Relaxed structures: NaLi2LaBi2

In NaLi2LaBi2, every Na atom was replaced by K or Ag. Each began in the structure of NaLi2LaBi2, and the atoms and the lattice relaxed within its symmetry.

NaLi2LaBi2 (P-3m1), relaxed in PBEsol (GPAW):
{"group": "P-3m1", "cell": {"a": 4.791, "c": 7.622}, "sites": [["Bi", "2d", "1/3", "2/3", 0.7452], ["La", "1b", 0, 0, 0.5], ["Li", "2d", "1/3", "2/3", 0.1582], ["Na", "1a", 0, 0, 0]]}

NaLi2LaBi2 (P-3m1), relaxed in optB86b-vdW (VASP):
{"group": "P-3m1", "cell": {"a": 4.816, "c": 7.684}, "sites": [["Bi", "2d", "1/3", "2/3", 0.7461], ["La", "1b", 0, 0, 0.5], ["Li", "2d", "1/3", "2/3", 0.1579], ["Na", "1a", 0, 0, 0]]}

NaLi2LaBi2 (P-3m1), relaxed in r2SCAN (GPAW):
{"group": "P-3m1", "cell": {"a": 4.825, "c": 7.763}, "sites": [["Bi", "2d", "1/3", "2/3", 0.7483], ["La", "1b", 0, 0, 0.5], ["Li", "2d", "1/3", "2/3", 0.155], ["Na", "1a", 0, 0, 0]]}

NaLi2LaBi2 (P-3m1), relaxed in HSE06 (VASP):
{"group": "P-3m1", "cell": {"a": 4.803, "c": 7.731}, "sites": [["Bi", "2d", "1/3", "2/3", 0.7481], ["La", "1b", 0, 0, 0.5], ["Li", "2d", "1/3", "2/3", 0.1566], ["Na", "1a", 0, 0, 0]]}

NaLi2LaBi2 (P-3m1), relaxed in optB88-vdW (SIESTA):
{"group": "P-3m1", "cell": {"a": 4.834, "c": 7.75}, "sites": [["Bi", "2d", "1/3", "2/3", 0.7476], ["La", "1b", 0, 0, 0.5], ["Li", "2d", "1/3", "2/3", 0.1564], ["Na", "1a", 0, 0, 0]]}

KLi2LaBi2 (P-3m1), relaxed in r2SCAN (GPAW):
{"group": "P-3m1", "cell": {"a": 4.86, "c": 9.004}, "sites": [["Bi", "2d", "1/3", "2/3", 0.7136], ["K", "1a", 0, 0, 0], ["La", "1b", 0, 0, 0.5], ["Li", "2d", "1/3", "2/3", 0.2571]]}

KLi2LaBi2 (P-3m1), relaxed in HSE06 (VASP):
{"group": "P-3m1", "cell": {"a": 4.839, "c": 9.052}, "sites": [["Bi", "2d", "1/3", "2/3", 0.7113], ["K", "1a", 0, 0, 0], ["La", "1b", 0, 0, 0.5], ["Li", "2d", "1/3", "2/3", 0.2625]]}

AgLi2LaBi2 (P-3m1), relaxed in optB86b-vdW (VASP):
{"group": "P-3m1", "cell": {"a": 4.72, "c": 7.461}, "sites": [["Ag", "1a", 0, 0, 0], ["Bi", "2d", "1/3", "2/3", 0.7506], ["La", "1b", 0, 0, 0.5], ["Li", "2d", "1/3", "2/3", 0.1371]]}

AgLi2LaBi2 (P-3m1), relaxed in r2SCAN (GPAW):
{"group": "P-3m1", "cell": {"a": 4.74, "c": 7.551}, "sites": [["Ag", "1a", 0, 0, 0], ["Bi", "2d", "1/3", "2/3", 0.7523], ["La", "1b", 0, 0, 0.5], ["Li", "2d", "1/3", "2/3", 0.1349]]}

AgLi2LaBi2 (P-3m1), relaxed in HSE06 (VASP):
{"group": "P-3m1", "cell": {"a": 4.728, "c": 7.511}, "sites": [["Ag", "1a", 0, 0, 0], ["Bi", "2d", "1/3", "2/3", 0.7524], ["La", "1b", 0, 0, 0.5], ["Li", "2d", "1/3", "2/3", 0.1368]]}

AgLi2LaBi2 (P-3m1), relaxed in optB88-vdW (SIESTA):
{"group": "P-3m1", "cell": {"a": 4.731, "c": 7.556}, "sites": [["Ag", "1a", 0, 0, 0], ["Bi", "2d", "1/3", "2/3", 0.7507], ["La", "1b", 0, 0, 0.5], ["Li", "2d", "1/3", "2/3", 0.1336]]}

AgLi2LaBi2 (P-3m1), held on the lattice of NaLi2LaBi2, relaxed in PBEsol (GPAW):
{"group": "P-3m1", "cell": {"a": 4.79, "c": 7.623}, "sites": [["Ag", "1a", 0, 0, 0], ["Bi", "2d", "1/3", "2/3", 0.7502], ["La", "1b", 0, 0, 0.5], ["Li", "2d", "1/3", "2/3", 0.1342]]}

AgLi2LaBi2 (P-3m1), held on the lattice of NaLi2LaBi2, relaxed in r2SCAN (GPAW):
{"group": "P-3m1", "cell": {"a": 4.825, "c": 7.763}, "sites": [["Ag", "1a", 0, 0, 0], ["Bi", "2d", "1/3", "2/3", 0.7509], ["La", "1b", 0, 0, 0.5], ["Li", "2d", "1/3", "2/3", 0.132]]}

AgLi2LaBi2 (P-3m1), held on the lattice of NaLi2LaBi2, relaxed in HSE06 (VASP):
{"group": "P-3m1", "cell": {"a": 4.803, "c": 7.732}, "sites": [["Ag", "1a", 0, 0, 0], ["Bi", "2d", "1/3", "2/3", 0.7511], ["La", "1b", 0, 0, 0.5], ["Li", "2d", "1/3", "2/3", 0.1335]]}
